Relaxed surfaces of LaYSn2O7 (Imma)

Miller indices refer to the conventional cell with roughly a = 7.5 Å, b = 7.5 Å, c = 10.6 Å. A slab's termination, or an adsorbate's site, needn't be the most stable one. Unless it was free, the lattice is the bulk crystal's, which may come from another functional.

A (010) slab (6 La, 42 O, 12 Sn and 6 Y atoms), relaxed in r2SCAN:
66
Lattice="7.4754 0 0 0 10.584 0 0 0 27.3905" pbc="T T F"
O 1.661 1.354 7.977
O 5.815 1.354 7.977
La 3.738 0.025 8.058
Sn 0 0.204 8.289
O 1.489 9.317 8.441
O 5.987 9.317 8.441
O 3.738 8.65 9.7
O 3.738 1.218 9.948
O 3.738 4.051 9.949
O 0 7.155 9.926
Y 1.878 2.616 10.012
Y 5.597 2.616 10.012
O 0 3.718 10.004
Sn 1.783 8.089 10.015
Sn 5.692 8.089 10.015
O 0 0.895 10.13
O 2.234 6.635 11.378
O 5.241 6.635 11.378
O 1.571 9.265 11.619
O 5.905 9.265 11.619
Sn 3.738 5.222 11.672
La 0 5.262 11.668
Sn 0 0.046 11.932
La 3.738 0.043 11.902
O 2.164 4.005 12.133
O 5.312 4.005 12.133
O 1.57 1.367 12.167
O 5.905 1.367 12.167
O 3.738 1.846 13.695
Sn 1.863 2.724 13.695
Sn 5.612 2.724 13.695
O 0 3.529 13.695
O 3.738 6.164 13.695
O 0 6.705 13.695
Y 1.922 7.803 13.695
Y 5.553 7.803 13.695
O 3.738 9.081 13.695
O 0 9.685 13.695
O 1.57 1.367 15.224
O 5.905 1.367 15.224
O 2.164 4.005 15.258
O 5.312 4.005 15.258
Sn 0 0.046 15.459
La 3.738 0.043 15.489
Sn 3.738 5.222 15.718
La 0 5.262 15.722
O 1.571 9.265 15.771
O 5.905 9.265 15.771
O 2.234 6.635 16.013
O 5.241 6.635 16.013
O 0 0.895 17.261
O 3.738 1.218 17.442
Y 1.878 2.616 17.378
Y 5.597 2.616 17.378
O 0 3.718 17.387
O 3.738 4.051 17.441
Sn 1.783 8.089 17.375
Sn 5.692 8.089 17.375
O 0 7.155 17.464
O 3.738 8.65 17.69
O 1.489 9.317 18.949
O 5.987 9.317 18.949
Sn 0 0.204 19.101
La 3.738 0.025 19.332
O 1.661 1.354 19.413
O 5.815 1.354 19.413

A (213) slab (10 La, 70 O, 20 Sn and 10 Y atoms), relaxed in r2SCAN with the first 44 atoms held:
110
Lattice="7.4741 0 0 3.6935 16.2611 0 0 0 27.7536" pbc="T T F"
O 5.604 3.415 11.685
Sn 3.736 4.286 11.848
Sn 7.473 4.286 11.848
La 5.582 12.416 11.848
Sn 9.32 12.416 11.848
O 1.867 5.156 12.011
O 3.384 13.664 12.439
O 7.769 13.628 12.463
O 5.638 7.715 12.656
O 9.245 8.158 12.672
O 7.768 2.621 13.038
Sn 1.878 1.292 13.061
Y 5.615 1.292 13.061
O 3.428 2.648 13.058
La 3.725 9.422 13.061
Y 7.462 9.422 13.061
O 4.021 16.197 13.064
O 7.155 16.224 13.084
O 5.679 10.686 13.45
O 9.285 11.129 13.466
O 4.065 5.18 13.683
O 7.154 5.217 13.659
O 5.582 13.689 14.111
La 1.867 6.428 14.274
Sn 5.604 6.428 14.274
Sn 3.713 14.559 14.274
Sn 7.45 14.559 14.274
O 9.319 15.429 14.437
O 4.053 7.64 14.888
O 7.142 7.677 14.865
O 1.922 1.728 15.082
O 5.529 2.17 15.098
Y 3.746 3.435 15.487
La 7.483 3.435 15.487
O 3.439 10.236 15.51
O 7.779 10.209 15.49
Y 5.592 11.565 15.487
Sn 9.329 11.565 15.487
O 3.405 12.921 15.483
O 7.745 12.894 15.464
O 1.963 4.699 15.876
O 5.569 5.142 15.892
O 4.043 15.454 16.109
O 7.132 15.49 16.085
O 3.385 14.183 7.709
O 5.51 3.992 7.934
O 7.961 11.559 7.989
O 3.392 11.711 8.186
Y 5.279 13.162 8.213
Sn 9.238 13.15 8.222
O 7.443 14.144 8.239
La 7.338 5.319 8.326
Y 3.899 5.285 8.644
O 1.957 6.224 8.609
O 5.556 6.781 8.639
O 3.479 1.011 8.872
O 0.21 0.89 8.998
La 5.616 2.078 9.274
O 9.343 9.316 9.328
O 5.62 10.998 9.403
Sn 1.839 1.964 9.528
Sn 3.654 10.27 9.484
Sn 7.569 10.309 9.454
O 3.283 3.48 9.938
O 7.892 3.459 9.894
O 9.416 13.662 10.19
O 5.323 14.062 10.164
La 7.424 15.349 10.395
O 4.04 8.606 10.543
O 7.171 8.641 10.544
Y 1.829 7.308 10.567
Sn 5.625 7.324 10.636
O 4.065 5.98 10.748
O 7.187 5.977 10.676
Y 3.692 15.49 10.771
O 5.628 0.394 10.998
O 1.831 0.751 11.098
O 3.424 11.208 11.246
O 7.776 11.187 11.242
O 1.855 7.665 16.524
Sn 1.92 0.31 16.835
La 5.645 0.327 16.808
Sn 3.718 8.584 16.773
Sn 7.457 8.581 16.758
O 5.585 9.411 16.917
O 0.412 1.616 17.366
O 9.361 12.091 17.423
O 5.548 12.274 17.534
O 3.514 1.558 17.566
O 3.765 4.262 17.555
Y 1.902 5.77 17.766
O 7.131 6.836 17.826
O 7.422 4.329 17.917
Sn 5.544 5.554 17.929
O 3.995 6.86 17.876
Y 3.734 13.641 17.862
La 7.438 13.708 18.073
O 9.429 14.857 18.174
O 5.496 15.15 18.315
O 3.324 9.562 18.51
O 7.864 9.582 18.468
Sn 7.63 2.699 19.002
Sn 3.987 2.944 19.017
Sn 9.339 10.917 19.018
O 5.805 1.879 19.147
La 5.56 10.655 19.124
O 3.539 11.994 19.573
O 1.993 3.139 19.692
O 5.174 4.503 19.669
O 7.666 11.901 19.69

A (011) slab (4 La, 28 O, 8 Sn and 4 Y atoms), relaxed in r2SCAN with the first 19 atoms held:
44
Lattice="7.4741 0 0 3.7357 6.4735 0 0 0 26.3433" pbc="T T F"
O 5.605 0.698 11.341
O 3.407 4.506 11.341
O 7.791 4.499 11.384
Sn 0 0 11.885
Sn 3.737 0 11.885
Sn 1.868 3.237 11.885
La 5.605 3.237 11.885
O 3.418 1.974 12.386
O 7.803 1.968 12.43
O 5.604 5.775 12.43
O 9.307 3.597 13.921
O 7.768 6.263 13.921
O 10.902 6.296 13.914
O 5.701 3.292 14.242
La 3.747 2.164 14.932
Y 7.484 2.164 14.932
Y 5.615 5.401 14.932
Sn 9.352 5.401 14.932
O 1.793 1.035 15.622
O 7.591 1.965 7.974
O 3.555 2.053 8.002
O 5.496 5.593 7.974
O 9.429 5.445 8.261
Sn 1.84 1.063 8.736
La 7.473 4.315 8.671
Y 5.63 1.054 8.892
Y 3.727 4.349 8.892
O 5.547 3.203 9.657
O 0.335 0.194 9.922
O 3.395 0.218 9.895
O 1.885 2.831 9.895
O 5.677 0.735 15.99
O 3.474 4.55 15.99
O 7.781 4.493 15.976
O 4.069 2.35 17.732
O 7.174 2.348 17.673
O 5.619 5.04 17.673
Sn 5.628 1.017 17.974
Sn 3.694 4.366 17.974
Sn 7.544 4.356 17.953
La 1.862 1.075 18.09
O 9.353 3.62 18.556
O 7.81 6.292 18.556
O 10.903 6.296 18.613

A (101) slab (4 La, 28 O, 8 Sn and 4 Y atoms), relaxed in r2SCAN with the first 18 atoms held:
44
Lattice="7.4529 0 0 -3.7265 6.4788 0 0 0 26.3296" pbc="T T F"
O 1.863 1.45 11.391
O 0.286 4.158 11.42
O 3.441 4.158 11.42
Sn 0 2.166 11.898
Sn 3.726 2.166 11.898
Y -1.863 5.406 11.898
Sn 1.863 5.406 11.898
O 4.012 0.175 12.375
O 7.167 0.175 12.375
O 5.59 2.883 12.404
O 0.286 2.382 13.934
O 3.441 2.382 13.934
O 1.863 5.038 13.926
O -1.863 5.306 14.115
La 0 0.01 14.951
La 3.726 0.01 14.951
Y -1.863 3.249 14.951
Sn 1.863 3.249 14.951
O 5.59 3.002 7.924
O 3.86 0.195 7.983
O 7.32 0.195 7.983
O 1.863 3.129 8.222
Sn 5.59 1.106 8.747
La -0.008 4.313 8.737
La 3.735 4.313 8.737
Y 1.863 1.09 8.943
O -1.863 5.463 9.796
O -0.33 1.947 9.931
O 4.057 1.947 9.931
O 1.863 5.821 9.913
O 5.59 1.225 16.013
O 1.863 1.459 16.033
O 0.251 4.103 16.024
O 3.476 4.103 16.024
O -3.43 6.319 17.79
O -0.296 6.319 17.79
O -1.863 3.624 17.902
Sn 1.863 1.16 18.031
Sn 0.064 4.301 18.026
Sn 3.663 4.301 18.026
Y 5.59 1.168 18.128
O 0.288 2.341 18.611
O 3.438 2.341 18.611
O 1.863 5.075 18.599

A (011) slab (16 La, 112 O, 32 Sn and 16 Y atoms), relaxed in r2SCAN with the first 76 atoms held:
176
Lattice="14.9482 0 0 7.4715 12.947 0 0 0 27.8344" pbc="T T F"
Sn 0 0 11.885
Sn 3.737 0 11.885
Sn 7.474 0 11.885
Sn 11.211 0 11.885
Sn 1.868 3.237 11.885
La 5.605 3.237 11.885
Sn 9.342 3.237 11.885
La 13.079 3.237 11.885
Sn 3.736 6.474 11.885
Sn 7.473 6.474 11.885
Sn 11.21 6.474 11.885
Sn 14.947 6.474 11.885
Sn 5.604 9.71 11.885
La 9.341 9.71 11.885
Sn 13.078 9.71 11.885
La 16.815 9.71 11.885
O 3.418 1.974 12.386
O 7.803 1.968 12.43
O 10.893 1.974 12.386
O 15.277 1.968 12.43
O 5.604 5.775 12.43
O 13.079 5.775 12.43
O 7.154 8.448 12.386
O 11.539 8.441 12.43
O 14.628 8.448 12.386
O 19.013 8.441 12.43
O 9.34 12.249 12.43
O 16.814 12.249 12.43
O 9.307 3.597 13.921
O 16.781 3.597 13.921
O 7.768 6.263 13.921
O 10.902 6.296 13.914
O 15.242 6.263 13.921
O 18.376 6.296 13.914
O 13.043 10.071 13.921
O 20.517 10.071 13.921
O 11.504 12.737 13.921
O 18.978 12.737 13.921
O 14.638 12.769 13.914
O 22.112 12.769 13.914
O 5.701 3.292 14.242
O 13.175 3.292 14.242
O 9.437 9.766 14.242
O 16.911 9.766 14.242
La 3.747 2.164 14.932
Y 7.484 2.164 14.932
La 11.221 2.164 14.932
Y 14.958 2.164 14.932
Y 5.615 5.401 14.932
Sn 9.352 5.401 14.932
Y 13.089 5.401 14.932
Sn 16.826 5.401 14.932
La 7.483 8.637 14.932
Y 11.22 8.637 14.932
La 14.957 8.637 14.932
Y 18.694 8.637 14.932
Y 9.351 11.874 14.932
Sn 13.088 11.874 14.932
Y 16.825 11.874 14.932
Sn 20.562 11.874 14.932
O 1.793 1.035 15.622
O 9.267 1.035 15.622
O 5.529 7.509 15.622
O 13.003 7.509 15.622
O 5.661 0.73 15.943
O 13.135 0.73 15.943
O 3.462 4.538 15.943
O 10.936 4.538 15.943
O 9.396 7.204 15.943
O 16.87 7.204 15.943
O 7.198 11.011 15.943
O 14.672 11.011 15.943
O 7.802 4.505 15.95
O 15.276 4.505 15.95
O 11.537 10.979 15.95
O 19.012 10.979 15.95
O 3.543 2.046 7.919
O 15.063 1.975 7.927
O 12.979 5.596 7.946
O 11.334 8.445 7.946
O 9.239 12.059 7.927
O 7.613 1.92 8
O 11.025 2.057 7.965
O 5.468 5.634 8
O 7.292 8.521 7.965
O 9.404 5.431 8.234
O 16.909 5.452 8.212
O 13.173 11.92 8.212
O 20.623 11.91 8.205
La 14.935 4.243 8.642
La 11.139 10.815 8.642
Sn 1.836 1.06 8.716
La 7.454 4.305 8.688
Y 5.415 1.096 8.827
Sn 9.355 1.305 8.825
Y 3.656 4.142 8.827
Sn 12.835 7.412 8.813
Sn 5.806 7.451 8.825
Y 13.189 1.098 8.858
Y 11.17 4.311 8.898
Y 9.317 7.52 8.898
Y 7.544 10.875 8.858
La 18.854 10.888 8.958
Y 16.814 7.317 9.184
O 16.667 9.625 9.227
Y 14.742 10.906 9.184
O 5.517 3.186 9.596
O 13.027 3.203 9.604
O 9.285 9.682 9.604
O 10.803 0.081 9.8
O 14.665 6.857 9.774
O 18.94 7.011 9.85
O 5.47 9.316 9.8
O 13.268 9.274 9.774
O 15.539 12.9 9.85
O 0.311 0.18 9.889
O 3.412 0.215 9.867
O 1.892 2.847 9.867
O 9.369 2.96 9.901
O 7.246 6.635 9.901
O 11.428 6.6 9.917
O 5.648 0.652 11.277
O 13.047 0.662 11.314
O 3.388 4.566 11.277
O 15.3 4.56 11.328
O 7.094 10.97 11.314
O 11.597 10.972 11.328
O 7.784 4.495 11.414
O 10.897 4.496 11.397
O 9.34 7.191 11.397
O 16.805 7.202 11.427
O 14.637 10.956 11.427
O 18.973 10.957 11.401
O 14.868 2.241 17.14
O 9.372 11.758 17.14
O 7.323 2.25 17.28
O 5.609 5.218 17.28
O 3.941 2.276 17.354
O 13.046 5.103 17.431
O 10.94 8.749 17.431
O 11.462 2.343 17.497
O 7.758 8.756 17.497
O 18.341 8.851 17.748
O 16.833 11.461 17.748
O 15.308 8.84 17.772
Sn 7.353 4.246 17.944
Sn 11.177 4.331 17.922
Sn 16.831 7.398 17.942
Sn 9.338 7.516 17.922
Sn 14.82 10.88 17.942
Sn 18.861 10.892 17.937
La 1.87 1.08 18.023
Sn 5.608 1.207 17.955
Sn 13.235 1.242 17.997
Sn 14.903 4.154 17.982
Sn 3.849 4.254 17.955
Sn 7.691 10.842 17.997
Sn 11.047 10.831 17.982
La 9.353 1.11 18.074
La 5.636 7.546 18.074
La 13.038 7.529 18.074
O 9.309 3.622 18.494
O 16.876 3.636 18.496
O 15.251 6.227 18.454
O 18.407 6.25 18.533
O 7.79 6.253 18.494
O 13.016 10.097 18.454
O 20.661 10.114 18.46
O 11.584 12.799 18.496
O 14.613 12.819 18.533
O 19.087 12.84 18.46
O 22.142 12.787 18.546
O 10.872 6.278 18.553
O 5.669 3.274 18.982
O 13.568 2.995 19.15
O 9.376 10.255 19.15

A (101) slab (16 La, 112 O, 32 Sn and 16 Y atoms), relaxed in r2SCAN with the first 76 atoms held:
176
Lattice="14.9059 0 0 -7.4529 12.9577 0 0 0 27.8603" pbc="T T F"
Sn 0 2.166 11.898
Sn 3.726 2.166 11.898
Sn 7.453 2.166 11.898
Sn 11.179 2.166 11.898
Y -1.863 5.406 11.898
Sn 1.863 5.406 11.898
Y 5.59 5.406 11.898
Sn 9.316 5.406 11.898
Sn -3.726 8.645 11.898
Sn 0 8.645 11.898
Sn 3.726 8.645 11.898
Sn 7.453 8.645 11.898
Y -5.59 11.884 11.898
Sn -1.863 11.884 11.898
Y 1.863 11.884 11.898
Sn 5.59 11.884 11.898
O 4.012 0.175 12.375
O 7.167 0.175 12.375
O 11.465 0.175 12.375
O 14.62 0.175 12.375
O 5.59 2.883 12.404
O 13.043 2.883 12.404
O 0.286 6.653 12.375
O 3.441 6.653 12.375
O 7.738 6.653 12.375
O 10.894 6.653 12.375
O 1.863 9.362 12.404
O 9.316 9.362 12.404
O 0.286 2.382 13.934
O 3.441 2.382 13.934
O 7.738 2.382 13.934
O 10.894 2.382 13.934
O 1.863 5.038 13.926
O 9.316 5.038 13.926
O -3.441 8.861 13.934
O -0.286 8.861 13.934
O 4.012 8.861 13.934
O 7.167 8.861 13.934
O -1.863 11.517 13.926
O 5.59 11.517 13.926
O -1.863 5.306 14.115
O 5.59 5.306 14.115
O -5.59 11.785 14.115
O 1.863 11.785 14.115
La 0 0.01 14.951
La 3.726 0.01 14.951
La 7.453 0.01 14.951
La 11.179 0.01 14.951
Y -1.863 3.249 14.951
Sn 1.863 3.249 14.951
Y 5.59 3.249 14.951
Sn 9.316 3.249 14.951
La -3.726 6.489 14.951
La 0 6.489 14.951
La 3.726 6.489 14.951
La 7.453 6.489 14.951
Y -5.59 9.728 14.951
Sn -1.863 9.728 14.951
Y 1.863 9.728 14.951
Sn 5.59 9.728 14.951
O 5.59 1.193 15.786
O 13.043 1.193 15.786
O 1.863 7.671 15.786
O 9.316 7.671 15.786
O 1.863 1.461 15.975
O 9.316 1.461 15.975
O 0.286 4.117 15.967
O 3.441 4.117 15.967
O 7.738 4.117 15.967
O 10.894 4.117 15.967
O -1.863 7.939 15.975
O 5.59 7.939 15.975
O -3.441 10.596 15.967
O -0.286 10.596 15.967
O 4.012 10.596 15.967
O 7.167 10.596 15.967
O 7.326 0.168 7.945
O 11.306 0.168 7.945
O 5.571 2.952 7.899
O 13.061 2.952 7.899
O 0.135 6.647 7.923
O 3.591 6.647 7.923
O 7.616 6.695 7.948
O 11.016 6.695 7.948
O 1.863 9.477 7.892
O 1.863 3.072 8.149
O 9.316 3.141 8.195
O -1.894 9.609 8.17
O 5.621 9.609 8.17
La 7.453 4.336 8.75
La 11.18 4.336 8.75
La 0.017 4.389 8.715
La 3.71 4.389 8.715
Sn 1.863 7.563 8.727
La 0.063 10.765 8.724
La 3.664 10.765 8.724
Sn 5.823 1.19 8.826
Sn 12.809 1.19 8.826
Sn 9.316 7.335 8.831
Y -1.7 7.529 8.906
Y 5.427 7.529 8.906
Y 9.316 1.098 8.958
La -3.586 10.684 9.018
La 7.313 10.684 9.018
Y 1.863 1.293 9.266
O -5.59 12.019 9.496
O -1.844 5.46 9.733
O 5.57 5.46 9.733
O 1.863 11.931 9.743
O -0.281 1.75 9.821
O 4.007 1.75 9.821
O -4.212 8.581 9.848
O 7.939 8.581 9.848
O -2.018 12.306 9.781
O 5.745 12.306 9.781
O 7.242 2.002 9.92
O 11.39 2.002 9.92
O 9.316 5.684 9.907
O 1.863 5.789 9.877
O 0.311 8.423 9.894
O 3.416 8.423 9.894
O 0.327 4.095 11.367
O 3.399 4.095 11.367
O -1.895 7.958 11.351
O 5.621 7.958 11.351
O -0.355 10.635 11.377
O 4.082 10.635 11.377
O -3.469 10.66 11.44
O 7.196 10.66 11.44
O 1.863 1.395 11.489
O 9.316 1.407 11.451
O 7.728 4.163 11.456
O 10.904 4.163 11.456
O 1.863 9.84 17.205
O -1.868 3.436 17.343
O 5.595 3.436 17.343
O -3.606 6.441 17.41
O -0.107 6.414 17.394
O 3.834 6.414 17.394
O 7.333 6.441 17.41
O 0.232 12.913 17.526
O 3.495 12.913 17.526
O -5.59 10.116 17.763
O -7.121 12.774 17.765
O -4.059 12.774 17.765
Y 1.863 7.63 17.931
Sn 1.863 1.239 17.985
Y 5.683 1.194 17.973
Sn 9.316 1.169 17.978
Y 12.95 1.194 17.973
Sn -0.085 4.413 17.996
Sn 3.811 4.413 17.996
Sn 7.358 4.425 17.994
Sn 11.275 4.425 17.994
Sn -1.816 7.458 18.019
Sn 5.542 7.458 18.019
Y 9.316 7.534 17.973
Sn -3.582 10.731 17.972
Sn 7.308 10.731 17.972
Sn 0.182 10.79 18.035
Sn 3.545 10.79 18.035
O 0.249 2.381 18.515
O 3.477 2.381 18.515
O 7.722 2.401 18.536
O 10.91 2.401 18.536
O 1.863 5.023 18.512
O 9.316 5.102 18.498
O -3.383 8.781 18.535
O -0.268 8.788 18.54
O 3.995 8.788 18.54
O 7.109 8.781 18.535
O -1.776 11.531 18.454
O 5.502 11.531 18.454
O -1.856 5.419 18.988
O 5.582 5.419 18.988
O 1.863 11.434 19.153
